Relaxed point defects in Cu5BeMg9Al5Te20 (I-4)

Each is one defect in a periodic cell, named by the atoms that it adds and removes. Nearby atoms may have rearranged, and its site needn't be the most stable one. Unless it was free, the lattice is the bulk crystal's, which may come from another functional.

Be in place of one Te atom (Al10Be3Cu10Mg18Te39, charge -4), relaxed in r2SCAN+rVV10:
80
Lattice="0 0 12.256 13.8759 0 0 0 13.8759 0" pbc="T T T"
Cu 5.364 10.92 0.213
Cu 3.218 5.586 0.439
Be 6.949 6.44 0.533
Be 4.898 6.799 1.051
Te 9.062 7.432 1.427
Te 1.946 0.772 1.509
Te 6.361 2.082 1.466
Te 10.337 3.471 1.5
Te 0.889 4.791 1.518
Te 13.007 9.094 1.482
Te 7.432 11.85 1.515
Te 11.906 13.109 1.474
Te 3.385 10.436 1.764
Mg 5.397 4.827 2.226
Al 4.27 8.034 2.846
Al 6.933 0.068 3.027
Mg 8.201 9.588 3.021
Mg 11.198 1.382 3.099
Al 1.452 2.803 3.13
Al 9.676 5.498 3.077
Mg 0.034 6.947 3.062
Al 12.501 11.116 3.088
Mg 2.705 12.604 3.219
Te 3.586 3.506 4.447
Te 7.525 4.918 4.428
Te 10.428 10.491 4.55
Te 8.99 0.633 4.583
Te 11.761 6.023 4.604
Te 2.137 7.818 4.607
Te 6.139 8.912 4.693
Te 4.939 13.408 4.662
Te 13.362 2.021 4.776
Te 0.533 11.848 4.81
Cu 6.99 6.849 6.044
Cu 9.886 12.553 6.019
Cu 4.104 1.555 6.08
Mg 8.225 2.847 6.089
Cu 12.518 4.067 6.141
Mg 2.816 5.608 6.103
Mg 11.095 8.267 6.119
Cu 1.389 9.77 6.133
Mg 5.65 11.163 6.174
Be 0.02 13.872 6.157
Te 2.077 0.567 7.457
Te 7.925 11.873 7.526
Te 11.882 13.29 7.499
Te 10.49 3.44 7.63
Te 0.592 4.916 7.628
Te 8.894 7.649 7.579
Te 13.302 8.986 7.637
Te 6.055 2.184 7.714
Te 5.039 6.21 7.684
Te 3.389 10.393 7.658
Al 11.133 1.377 9.115
Mg 1.459 2.744 9.124
Al 7.521 9.585 9.092
Al 2.719 12.436 9.119
Mg 6.933 13.83 9.146
Mg 9.685 5.624 9.232
Al 0.104 6.984 9.237
Mg 12.282 11.045 9.223
Al 5.564 4.228 9.326
Mg 4.604 8.432 9.378
Te 10.021 10.188 10.613
Te 9.12 0.788 10.705
Te 13.156 1.947 10.705
Te 0.686 11.867 10.708
Te 4.798 12.844 10.718
Te 3.504 3.551 10.805
Te 11.89 6.411 10.759
Te 2.157 7.387 10.782
Te 7.598 4.834 10.915
Te 5.888 8.435 11.794
Mg 4.219 1.263 12.201
Cu 8.358 2.744 12.219
Cu 10.979 8.404 12.21
Mg 1.46 9.636 12.243
Mg 9.671 12.37 12.21
Cu 0.015 13.848 12.229
Mg 12.547 4.184 12.253

Be in place of one Te atom (Al10Be3Cu10Mg18Te39, charge -1, atomic moments summing to 0.4 μB), loosely relaxed in r2SCAN+rVV10:
80
Lattice="0 0 12.256 13.8759 0 0 0 13.8759 0" pbc="T T T"
Cu 0.098 0.033 0.005
Mg 11.587 3.786 0.047
Be 6.936 6.919 0.026
Mg 1.324 9.704 0.035
Mg 9.807 12.569 0.005
Mg 4.497 1.453 0.05
Cu 2.654 5.457 0.113
Cu 10.94 8.279 0.064
Te 4.833 6.333 1.34
Te 0.518 4.614 1.407
Te 8.92 7.395 1.418
Te 2.134 0.782 1.452
Te 6.958 2.219 1.499
Te 12.96 9.097 1.546
Te 3.583 10.392 1.508
Te 7.535 11.91 1.47
Be 9.549 3.35 1.628
Te 12.003 13.232 1.556
Mg 8.326 9.648 2.929
Mg 11.073 1.651 3.009
Al 1.365 2.756 3.039
Mg 5.665 4.242 3.027
Al 9.564 5.194 3.013
Mg 13.808 6.829 2.98
Al 4.187 8.308 2.993
Al 7.11 0.072 3.087
Al 12.503 11.17 3.109
Mg 2.8 12.54 3.119
Te 3.439 3.419 4.518
Te 11.658 5.983 4.525
Te 2.096 7.795 4.515
Te 6.187 8.915 4.585
Te 10.443 10.472 4.58
Te 5.002 13.428 4.602
Te 9.086 0.542 4.717
Te 13.327 2.005 4.721
Te 7.594 5.071 4.803
Te 0.624 11.825 4.753
Cu 4.065 1.472 6.101
Cu 12.492 4.065 6.058
Mg 2.732 5.602 6.085
Mg 11.111 8.213 6.061
Cu 1.409 9.752 6.112
Mg 5.598 11.149 6.089
Be 0.032 13.856 6.069
Mg 8.278 2.777 6.158
Cu 6.866 7.059 6.245
Cu 9.838 12.409 6.163
Te 11.925 13.242 7.436
Te 2.037 0.593 7.46
Te 10.541 3.423 7.637
Te 0.539 4.888 7.618
Te 13.329 8.89 7.609
Te 3.389 10.458 7.641
Te 7.831 11.674 7.646
Te 6.018 2.195 7.672
Te 4.891 6.27 7.681
Te 8.907 7.684 7.672
Al 11.237 1.329 9.059
Mg 12.524 11.082 9.119
Al 2.748 12.525 9.132
Mg 6.921 13.858 9.095
Mg 1.379 2.737 9.168
Al 5.512 4.256 9.243
Al 13.831 6.873 9.245
Mg 9.718 5.55 9.278
Mg 4.155 8.361 9.339
Al 8.351 9.667 9.283
Te 9.143 0.778 10.542
Te 0.757 11.929 10.734
Te 4.82 13.036 10.72
Te 13.12 1.961 10.755
Te 3.513 3.56 10.795
Te 1.981 7.453 10.824
Te 10.407 10.295 10.776
Te 7.496 4.912 10.859
Te 11.841 6.31 10.873
Te 6.383 8.969 10.931
Cu 9.029 3.015 11.837
Cu 5.569 11.052 12.242

Be in place of one Te atom (Al10Be3Cu10Mg18Te39, charge -3, atomic moments summing to 0.4 μB), loosely relaxed in r2SCAN+rVV10:
80
Lattice="0 0 12.256 13.8759 0 0 0 13.8759 0" pbc="T T T"
Mg 12.568 4.184 0.011
Cu 5.359 10.988 0.242
Cu 3.184 5.596 0.41
Be 6.967 6.424 0.419
Be 4.919 6.82 1.056
Te 9.047 7.386 1.433
Te 1.933 0.785 1.503
Te 6.383 2.065 1.451
Te 10.356 3.451 1.505
Te 0.914 4.819 1.547
Te 12.969 9.089 1.475
Te 7.441 11.861 1.535
Te 11.896 13.1 1.48
Te 3.341 10.501 1.726
Mg 5.427 4.743 2.232
Al 4.125 8.124 2.782
Mg 8.216 9.575 3.005
Al 6.939 0.071 3.05
Mg 11.199 1.364 3.119
Al 1.458 2.8 3.146
Al 9.691 5.47 3.084
Mg 13.862 6.962 3.074
Al 12.493 11.113 3.098
Mg 2.676 12.641 3.245
Te 3.604 3.507 4.443
Te 7.512 4.916 4.406
Te 8.988 0.619 4.608
Te 11.752 6.011 4.631
Te 2.106 7.824 4.604
Te 6.085 8.852 4.585
Te 10.427 10.468 4.568
Te 4.932 13.41 4.665
Te 13.365 2.029 4.79
Te 0.523 11.844 4.832
Cu 6.968 6.856 6.015
Cu 9.875 12.527 6.038
Cu 4.091 1.552 6.085
Mg 8.209 2.845 6.085
Mg 2.835 5.616 6.096
Mg 11.127 8.265 6.148
Mg 5.621 11.113 6.099
Be 0.014 0.003 6.172
Cu 12.525 4.064 6.174
Cu 1.4 9.773 6.152
Te 2.074 0.583 7.475
Te 8.878 7.65 7.548
Te 7.882 11.823 7.497
Te 11.868 13.291 7.501
Te 10.48 3.44 7.627
Te 0.62 4.912 7.641
Te 6.043 2.182 7.71
Te 5.043 6.233 7.692
Te 13.342 8.957 7.681
Te 3.408 10.382 7.664
Al 11.124 1.379 9.116
Al 7.576 9.577 9.085
Al 2.722 12.435 9.109
Mg 6.928 13.813 9.12
Mg 1.465 2.748 9.165
Mg 9.716 5.639 9.21
Mg 12.276 11.043 9.212
Al 5.576 4.235 9.305
Al 0.148 6.951 9.274
Mg 4.712 8.481 9.39
Te 10.007 10.172 10.61
Te 9.106 0.776 10.69
Te 13.145 1.951 10.714
Te 0.672 11.886 10.69
Te 4.799 12.852 10.709
Te 3.545 3.575 10.841
Te 11.914 6.407 10.766
Te 2.227 7.435 10.804
Te 7.624 4.822 10.885
Te 5.955 8.488 11.861
Mg 4.221 1.25 12.216
Cu 8.381 2.741 12.212
Cu 10.944 8.372 12.206
Mg 1.401 9.67 12.23
Mg 9.664 12.371 12.207
Cu 13.87 13.848 12.233

Al in place of one Te atom (Al11Be2Cu10Mg18Te39, charge +3), relaxed in r2SCAN+rVV10:
80
Lattice="0 0 12.256 13.8759 0 0 0 13.8759 0" pbc="T T T"
Cu 2.802 5.546 0.013
Cu 11.006 8.404 0.002
Cu 0.104 13.836 0.041
Mg 9.817 12.53 0.078
Te 4.872 6.456 1.279
Te 8.949 7.524 1.289
Te 7.472 11.9 1.398
Te 2.051 0.709 1.526
Te 6.27 2.122 1.521
Te 13.037 8.991 1.48
Te 3.559 10.432 1.494
Te 0.924 4.764 1.627
Te 12.024 13.185 1.593
Al 8.898 3.053 2.298
Al 9.521 5.565 2.933
Mg 8.258 9.712 2.917
Mg 5.344 4.367 3.017
Al 4.179 8.377 2.971
Al 12.624 11.053 2.973
Al 6.872 13.845 2.999
Al 1.399 2.658 3.129
Mg 13.865 6.909 3.103
Mg 2.798 12.493 3.183
Te 9.009 1.05 4.165
Mg 11.585 13.732 4.32
Te 11.62 5.955 4.462
Te 10.468 10.552 4.465
Te 7.542 5.059 4.599
Te 2.157 7.842 4.562
Te 6.199 8.925 4.569
Te 3.397 3.363 4.668
Te 4.982 13.367 4.693
Te 13.309 2.021 4.778
Te 0.562 11.86 4.772
Mg 11.088 8.251 6.008
Be 0.142 0.084 6.137
Cu 12.441 4.081 6.066
Mg 2.727 5.628 6.122
Cu 1.428 9.802 6.083
Cu 4.146 1.431 6.177
Mg 8.224 2.874 6.183
Cu 6.885 7.055 6.172
Mg 5.652 11.116 6.161
Cu 10.075 12.196 6.326
Te 2.118 0.543 7.479
Te 13.31 8.963 7.493
Te 11.927 13.423 7.495
Te 10.485 3.492 7.627
Te 0.477 4.939 7.564
Te 4.978 6.198 7.629
Te 8.901 7.721 7.604
Te 3.401 10.417 7.612
Te 6.089 2.138 7.724
Te 7.911 11.804 7.657
Mg 1.395 2.748 9.007
Al 13.845 6.985 9.125
Mg 12.531 11.1 9.061
Al 2.765 12.447 9.119
Al 11.148 1.514 9.17
Al 5.544 4.22 9.234
Mg 9.664 5.61 9.233
Al 8.367 9.714 9.233
Mg 7.035 0.039 9.269
Mg 4.192 8.311 9.254
Te 13.217 1.891 10.727
Te 3.456 3.622 10.684
Te 11.823 6.457 10.749
Te 1.99 7.466 10.724
Te 10.418 10.364 10.719
Te 0.738 11.918 10.7
Te 4.829 12.977 10.667
Te 9.194 0.943 10.856
Te 7.498 4.973 10.895
Te 6.387 9.002 10.85
Mg 13.03 4.321 11.893
Mg 4.085 1.345 12.046
Cu 8.136 2.864 12.172
Be 6.915 7.005 12.221
Mg 1.375 9.699 12.217
Cu 5.516 11.009 12.199

Al in place of one Te atom (Al11Be2Cu10Mg18Te39, charge -1), loosely relaxed in r2SCAN+rVV10:
80
Lattice="0 0 12.256 13.8759 0 0 0 13.8759 0" pbc="T T T"
Cu 11.088 8.361 0.032
Mg 12.524 4.129 0.052
Mg 1.454 9.671 0.063
Cu 3.238 5.195 0.514
Al 5.043 6.674 1.142
Te 9.01 7.549 1.304
Te 6.381 1.986 1.437
Te 1.921 0.758 1.529
Te 10.28 3.489 1.532
Te 7.493 11.845 1.494
Te 11.915 13.143 1.532
Te 0.86 4.734 1.609
Te 13.049 9.106 1.557
Te 3.583 10.494 1.576
Mg 4.92 4.183 2.442
Al 4.215 8.281 2.946
Al 9.544 5.57 2.97
Mg 8.281 9.642 3.021
Al 6.923 0.001 3.056
Mg 13.854 6.925 3.111
Al 12.493 11.139 3.134
Mg 11.104 1.377 3.154
Al 1.331 2.705 3.196
Mg 2.715 12.55 3.177
Te 7.337 5.028 4.286
Te 3.396 3.358 4.647
Te 11.627 6.04 4.567
Te 2.12 7.867 4.595
Te 10.45 10.473 4.628
Te 8.919 0.587 4.66
Te 6.172 8.943 4.658
Te 4.912 13.363 4.674
Te 13.26 2.009 4.831
Te 0.551 11.841 4.814
Mg 8.149 2.937 5.958
Cu 6.937 6.893 6.038
Cu 12.453 4.114 6.128
Mg 2.766 5.645 6.095
Cu 9.813 12.494 6.1
Cu 4.081 1.414 6.194
Mg 11.186 8.264 6.17
Cu 1.382 9.783 6.161
Mg 5.589 11.134 6.172
Be 13.859 13.858 6.155
Te 2.025 0.522 7.489
Te 11.843 13.292 7.494
Te 10.428 3.441 7.569
Te 0.563 4.911 7.631
Te 4.997 6.212 7.648
Te 8.897 7.65 7.587
Te 7.853 11.764 7.64
Te 6.073 2.199 7.659
Te 13.411 8.886 7.744
Te 3.377 10.383 7.688
Al 11.106 1.403 9.094
Mg 1.404 2.711 9.106
Mg 12.54 11.127 9.14
Al 2.734 12.448 9.147
Mg 6.96 0.033 9.158
Mg 9.748 5.573 9.232
Al 8.352 9.689 9.175
Al 5.569 4.222 9.266
Al 0.16 6.863 9.35
Mg 4.235 8.281 9.345
Te 9.1 0.881 10.714
Te 13.122 1.95 10.7
Te 3.51 3.502 10.739
Te 10.404 10.298 10.708
Te 4.816 12.96 10.663
Te 7.574 4.929 10.847
Te 11.918 6.382 10.822
Te 0.76 11.894 10.785
Te 6.453 9.007 10.863
Te 2.23 7.289 11.051
Cu 13.851 0.007 12.247
Mg 4.173 1.259 12.222
Cu 8.325 2.872 12.211
Be 7.005 6.978 12.175
Cu 5.544 11.017 12.236
Mg 9.707 12.507 12.235

Al in place of one Te atom (Al11Be2Cu10Mg18Te39, charge -3), relaxed in r2SCAN+rVV10:
80
Lattice="0 0 12.256 13.8759 0 0 0 13.8759 0" pbc="T T T"
Mg 4.211 1.317 0.008
Mg 12.505 4.168 0.012
Be 7.003 6.866 0.047
Cu 11.092 8.327 0.042
Mg 1.536 9.603 0.061
Cu 3.133 5.166 0.471
Al 4.856 6.697 0.852
Te 9.029 7.506 1.35
Te 1.943 0.765 1.527
Te 6.357 2.079 1.541
Te 10.284 3.48 1.525
Te 13.075 9.096 1.544
Te 7.477 11.864 1.48
Te 11.941 13.145 1.519
Te 0.82 4.732 1.604
Te 3.595 10.47 1.639
Mg 5.137 4.616 2.497
Al 4.266 8.065 2.852
Al 6.925 0.03 3.046
Al 9.584 5.541 3.022
Mg 8.215 9.626 2.987
Mg 11.137 1.384 3.142
Mg 0.03 6.936 3.124
Al 12.513 11.127 3.112
Al 1.389 2.733 3.184
Mg 2.758 12.562 3.16
Te 7.482 4.985 4.463
Te 10.401 10.521 4.539
Te 8.95 0.585 4.642
Te 3.472 3.395 4.597
Te 11.671 6.036 4.571
Te 2.167 7.848 4.601
Te 6.155 8.914 4.653
Te 4.939 13.359 4.7
Te 13.301 2 4.807
Te 0.573 11.854 4.785
Mg 8.21 2.868 6.051
Cu 12.463 4.083 6.109
Mg 2.741 5.608 6.108
Cu 6.922 6.912 6.091
Mg 11.057 8.294 6.068
Cu 1.423 9.795 6.135
Cu 9.819 12.501 6.094
Be 0 13.854 6.142
Cu 4.075 1.452 6.169
Mg 5.587 11.094 6.181
Te 2.033 0.519 7.481
Te 13.267 8.998 7.531
Te 11.852 13.299 7.492
Te 10.466 3.424 7.608
Te 0.509 4.956 7.614
Te 8.873 7.688 7.625
Te 7.857 11.792 7.634
Te 6.061 2.194 7.685
Te 4.968 6.213 7.682
Te 3.388 10.344 7.738
Al 11.132 1.393 9.124
Mg 1.375 2.751 9.05
Mg 12.539 11.12 9.122
Mg 6.943 0.028 9.181
Mg 9.683 5.569 9.231
Al 0.076 7.058 9.245
Al 8.326 9.732 9.226
Al 2.747 12.444 9.154
Al 5.529 4.223 9.299
Mg 4.211 8.216 9.487
Te 9.109 0.858 10.727
Te 13.15 1.939 10.718
Te 3.457 3.469 10.718
Te 10.431 10.3 10.731
Te 4.81 12.968 10.705
Te 11.846 6.38 10.756
Te 0.773 11.848 10.779
Te 7.558 4.874 10.866
Te 6.475 8.95 10.926
Te 2.109 7.233 10.994
Cu 5.515 10.971 12.246
Cu 0.024 13.847 12.237
Cu 8.293 2.819 12.252
Mg 9.716 12.493 12.253

Al in place of one Te atom (Al11Be2Cu10Mg18Te39, charge +2, atomic moments summing to 0.4 μB), relaxed in r2SCAN+rVV10:
80
Lattice="0 0 12.256 13.8759 0 0 0 13.8759 0" pbc="T T T"
Cu 2.808 5.539 0.022
Be 6.942 6.961 0.002
Cu 10.983 8.361 0.045
Cu 0.058 13.845 0.04
Mg 9.786 12.531 0.065
Te 4.877 6.42 1.306
Te 6.291 2.126 1.444
Te 8.959 7.466 1.353
Te 7.467 11.904 1.417
Te 2.01 0.712 1.519
Te 13.033 9.002 1.489
Te 3.557 10.427 1.502
Te 0.891 4.766 1.613
Te 11.988 13.191 1.597
Al 9.358 3.015 1.983
Mg 8.254 9.689 2.905
Al 6.91 0.051 2.958
Mg 5.456 4.31 3.022
Al 9.536 5.455 3.022
Al 4.189 8.364 2.974
Al 12.614 11.066 2.978
Al 1.391 2.67 3.128
Mg 13.858 6.914 3.115
Mg 2.821 12.518 3.176
Te 9.053 1.144 4.089
Mg 11.536 13.747 4.329
Te 11.639 6.021 4.523
Te 10.461 10.553 4.465
Te 3.402 3.392 4.636
Te 2.158 7.844 4.564
Te 6.184 8.958 4.574
Te 7.518 5.132 4.685
Te 5.014 13.416 4.667
Te 13.298 2.039 4.78
Te 0.576 11.864 4.76
Be 0.132 0.086 6.121
Mg 8.214 2.894 6.128
Cu 12.443 4.112 6.077
Mg 2.738 5.632 6.129
Mg 11.085 8.282 6.054
Cu 1.431 9.808 6.084
Mg 5.626 11.149 6.13
Cu 4.132 1.464 6.156
Cu 6.845 7.095 6.202
Cu 10.054 12.191 6.325
Te 2.109 0.56 7.468
Te 13.325 8.974 7.524
Te 11.93 13.401 7.473
Te 10.475 3.489 7.61
Te 0.492 4.939 7.585
Te 8.884 7.729 7.626
Te 3.399 10.43 7.619
Te 7.889 11.758 7.637
Te 6.078 2.169 7.702
Te 4.949 6.232 7.677
Mg 1.384 2.748 9.035
Al 11.121 1.49 9.129
Al 13.849 6.979 9.147
Mg 12.509 11.099 9.086
Al 2.747 12.464 9.118
Mg 6.959 0.007 9.185
Mg 9.642 5.595 9.233
Al 5.544 4.232 9.252
Mg 4.187 8.338 9.295
Al 8.36 9.703 9.261
Te 9.141 0.831 10.71
Te 13.169 1.891 10.721
Te 3.453 3.604 10.697
Te 11.81 6.448 10.749
Te 0.721 11.931 10.705
Te 4.801 12.979 10.675
Te 1.986 7.473 10.755
Te 10.415 10.336 10.753
Te 7.514 4.916 10.916
Te 6.395 8.982 10.89
Mg 12.921 4.288 11.947
Mg 4.115 1.352 12.112
Cu 8.244 2.757 12.131
Mg 1.365 9.715 12.229
Cu 5.518 11.012 12.204

Al in place of one Te atom (Al11Be2Cu10Mg18Te39, charge -2, atomic moments summing to 0.3 μB), loosely relaxed in r2SCAN+rVV10:
80
Lattice="0 0 12.256 13.8759 0 0 0 13.8759 0" pbc="T T T"
Mg 12.52 4.152 0.03
Cu 11.095 8.351 0.04
Mg 1.497 9.631 0.053
Cu 3.208 5.159 0.51
Al 4.97 6.651 1.032
Te 9.018 7.528 1.318
Te 1.926 0.757 1.526
Te 6.37 2.025 1.492
Te 10.281 3.488 1.521
Te 13.067 9.104 1.549
Te 7.481 11.851 1.49
Te 11.92 13.144 1.525
Te 0.848 4.73 1.603
Te 3.586 10.477 1.606
Mg 5.044 4.374 2.507
Al 4.242 8.179 2.9
Al 9.561 5.557 2.99
Mg 8.247 9.626 3.001
Al 6.923 0.01 3.057
Mg 11.117 1.385 3.146
Mg 0.007 6.93 3.112
Al 12.5 11.134 3.12
Al 1.357 2.717 3.187
Mg 2.732 12.551 3.166
Te 7.426 4.996 4.391
Te 3.428 3.365 4.631
Te 11.648 6.047 4.56
Te 2.143 7.86 4.599
Te 10.424 10.495 4.58
Te 8.936 0.583 4.652
Te 6.164 8.931 4.656
Te 4.922 13.354 4.688
Te 13.277 2.012 4.821
Te 0.556 11.85 4.799
Mg 8.194 2.899 6.016
Cu 12.456 4.113 6.116
Mg 2.753 5.628 6.098
Cu 6.926 6.905 6.063
Mg 11.121 8.281 6.121
Cu 1.401 9.795 6.142
Cu 9.813 12.492 6.096
Be 13.862 13.86 6.146
Cu 4.08 1.419 6.188
Mg 5.586 11.109 6.18
Te 2.022 0.522 7.487
Te 11.843 13.297 7.491
Te 10.454 3.437 7.597
Te 0.536 4.941 7.621
Te 8.88 7.667 7.605
Te 13.341 8.944 7.639
Te 7.852 11.777 7.638
Te 6.07 2.192 7.67
Te 4.983 6.211 7.66
Te 3.377 10.368 7.712
Al 11.119 1.399 9.112
Mg 1.392 2.739 9.079
Mg 12.532 11.127 9.13
Mg 6.947 0.03 9.174
Mg 9.725 5.579 9.237
Al 8.34 9.71 9.194
Al 2.736 12.449 9.152
Al 5.553 4.22 9.276
Al 0.129 6.966 9.297
Mg 4.215 8.25 9.402
Te 9.099 0.876 10.722
Te 13.138 1.942 10.71
Te 3.492 3.487 10.726
Te 10.41 10.302 10.718
Te 4.807 12.967 10.688
Te 7.566 4.91 10.849
Te 11.894 6.393 10.79
Te 0.763 11.866 10.78
Te 6.46 8.992 10.878
Te 2.176 7.251 11.024
Mg 4.187 1.292 12.246
Cu 8.302 2.856 12.229
Be 6.999 6.947 12.208
Cu 5.525 10.997 12.241
Mg 9.703 12.503 12.243
Cu 13.867 13.856 12.239

Al in place of one Cu atom (Al11Be2Cu9Mg18Te40, charge +2), relaxed in r2SCAN+rVV10:
80
Lattice="0 0 12.256 13.8759 0 0 0 13.8759 0" pbc="T T T"
Cu 2.872 5.56 0.03
Be 6.939 6.938 -0.001
Cu 11.002 8.318 0.032
Mg 12.513 4.242 0.082
Mg 1.364 9.632 0.085
Te 4.919 6.381 1.35
Te 8.956 7.494 1.351
Te 2.002 0.73 1.533
Te 6.401 2.019 1.477
Te 10.286 3.495 1.504
Te 0.901 4.795 1.541
Te 12.975 9.081 1.542
Te 3.589 10.381 1.505
Te 7.476 11.856 1.478
Te 11.876 13.145 1.536
Mg 5.572 4.21 2.975
Al 9.644 5.55 3.01
Al 4.23 8.324 3.009
Mg 8.307 9.666 2.976
Al 6.939 -0.001 3.058
Mg 0.001 6.937 3.089
Mg 11.092 1.47 3.195
Al 1.354 2.801 3.162
Al 12.526 11.075 3.164
Mg 2.79 12.408 3.195
Te 3.448 3.359 4.593
Te 7.663 4.981 4.622
Te 11.708 6.043 4.567
Te 2.168 7.832 4.569
Te 6.21 8.898 4.618
Te 10.43 10.514 4.596
Te 8.955 0.518 4.659
Te 4.925 13.359 4.661
Te 13.309 2.02 4.781
Te 0.572 11.858 4.781
Be 0.002 -0.001 6.124
Mg 8.274 2.762 6.144
Cu 12.454 4.083 6.083
Mg 2.764 5.6 6.106
Cu 6.933 6.942 6.123
Mg 11.114 8.272 6.108
Cu 1.419 9.792 6.085
Mg 5.6 11.114 6.146
Cu 4.085 1.421 6.165
Cu 9.79 12.456 6.163
Te 2.02 0.569 7.465
Te 11.858 13.303 7.466
Te 0.518 4.923 7.588
Te 4.98 6.214 7.631
Te 8.893 7.661 7.629
Te 13.358 8.953 7.59
Te 6.044 2.169 7.684
Te 10.515 3.446 7.654
Te 3.36 10.427 7.656
Te 7.832 11.706 7.682
Mg 1.475 2.789 9.05
Al 11.075 1.35 9.083
Mg 12.406 11.088 9.055
Al 2.803 12.524 9.084
Mg 6.941 0 9.16
Al 5.554 4.233 9.241
Al -0.001 6.937 9.191
Al 8.323 9.642 9.24
Mg 9.667 5.569 9.275
Mg 4.212 8.306 9.278
Te 9.084 0.9 10.708
Te 13.148 1.999 10.708
Te 3.497 3.592 10.744
Te 10.38 10.284 10.744
Te 0.731 11.878 10.712
Te 4.796 12.975 10.705
Te 11.857 6.399 10.774
Te 2.018 7.478 10.772
Te 7.495 4.922 10.902
Te 6.382 8.957 10.903
Mg 4.25 1.365 12.162
Cu 8.318 2.873 12.218
Cu 5.555 11.004 12.22
Mg 9.63 12.509 12.166
Al 0 0.001 12.252

Al in place of one Be atom (Al11BeCu10Mg18Te40, charge +1), relaxed in r2SCAN+rVV10:
80
Lattice="0 0 12.256 13.8759 0 0 0 13.8759 0" pbc="T T T"
Mg 12.54 4.181 0.009
Cu 2.87 5.539 0.026
Be 6.94 6.938 0.001
Cu 11.005 8.339 0.026
Mg 1.34 9.695 0.011
Te 4.917 6.379 1.349
Te 8.96 7.497 1.348
Te 1.95 0.729 1.511
Te 6.409 2.018 1.474
Te 10.311 3.5 1.501
Te 0.896 4.795 1.534
Te 12.983 9.082 1.533
Te 3.567 10.375 1.503
Te 7.471 11.857 1.474
Te 11.929 13.149 1.515
Mg 5.574 4.201 2.97
Al 9.653 5.545 2.997
Al 4.224 8.33 2.999
Mg 8.309 9.675 2.972
Al 6.942 0 3.057
Mg 11.077 1.372 3.104
Al 1.449 2.758 3.078
Mg 0.005 6.94 3.062
Al 12.435 11.119 3.079
Mg 2.812 12.509 3.1
Te 3.459 3.385 4.61
Te 7.666 4.989 4.61
Te 11.709 6.069 4.556
Te 2.17 7.812 4.563
Te 6.212 8.889 4.608
Te 10.423 10.493 4.611
Te 8.952 0.535 4.658
Te 13.279 2.143 4.704
Te 0.608 11.741 4.699
Te 4.932 13.342 4.66
Al 0.004 0.001 6.126
Cu 4.144 1.434 6.133
Mg 8.272 2.772 6.132
Cu 12.444 4.15 6.124
Mg 2.776 5.608 6.118
Cu 6.937 6.941 6.126
Mg 11.103 8.27 6.119
Cu 1.431 9.741 6.127
Mg 5.607 11.103 6.133
Cu 9.738 12.446 6.133
Te 2.142 0.598 7.552
Te 10.493 3.457 7.641
Te 0.538 4.932 7.594
Te 4.99 6.211 7.644
Te 8.888 7.664 7.645
Te 13.342 8.946 7.593
Te 3.385 10.419 7.644
Te 11.742 13.27 7.554
Te 6.07 2.167 7.695
Te 7.811 11.707 7.691
Mg 1.376 2.807 9.147
Al 11.119 1.444 9.173
Al 0.002 6.939 9.198
Mg 12.511 11.067 9.155
Al 2.76 12.429 9.178
Mg 6.941 13.874 9.193
Al 5.548 4.223 9.255
Mg 9.677 5.57 9.284
Mg 4.204 8.304 9.283
Al 8.33 9.653 9.255
Te 9.085 0.893 10.722
Te 13.149 1.953 10.735
Te 0.731 11.929 10.745
Te 4.796 12.982 10.723
Te 3.503 3.567 10.752
Te 11.86 6.407 10.781
Te 2.02 7.471 10.78
Te 10.376 10.31 10.751
Te 7.497 4.919 10.907
Te 6.38 8.959 10.907
Mg 4.183 1.339 12.245
Cu 8.338 2.871 12.226
Cu 5.538 11.004 12.229
Mg 9.698 12.537 12.247
Cu 13.872 0.007 12.252
